Relaxed crystal structures

PbGeO3 (Pm-3m), relaxed in PBE:
{"group": "Pm-3m", "cell": {"a": 3.894}, "sites": [["Pb", "1a", 0, 0, 0], ["Ge", "1b", 0.5, 0.5, 0.5], ["O", "3c", 0, 0.5, 0.5]]}

CdNiO3 (R-3), relaxed in PBE:
{"group": "R-3", "cell": {"a": 5.118, "c": 14.945}, "sites": [["Cd", "6c", 0, 0, 0.1322], ["Ni", "6c", 0, 0, 0.3377], ["O", "18f", 0.0116, 0.3939, 0.9297]]}

CaNiO3 (R-3), relaxed in r2SCAN:
{"group": "R-3", "cell": {"a": 5.098, "c": 14.88}, "sites": [["Ca", "6c", 0, 0, 0.1337], ["Ni", "6c", 0, 0, 0.3366], ["O", "18f", 0.0108, 0.3952, 0.9301]]}

PbTeO3 (P21/m), relaxed in PBE:
{"group": "P2_1/m", "cell": {"a": 4.457, "b": 5.763, "c": 7.394, "beta": 90.11}, "sites": [["Pb", "2e", 0.2307, 0.25, 0.6361], ["Te", "2e", 0.2697, 0.25, 0.1713], ["O", "2e", 0.6908, 0.25, 0.1499], ["O", "4f", 0.2354, 0.0127, 0.3525]]}
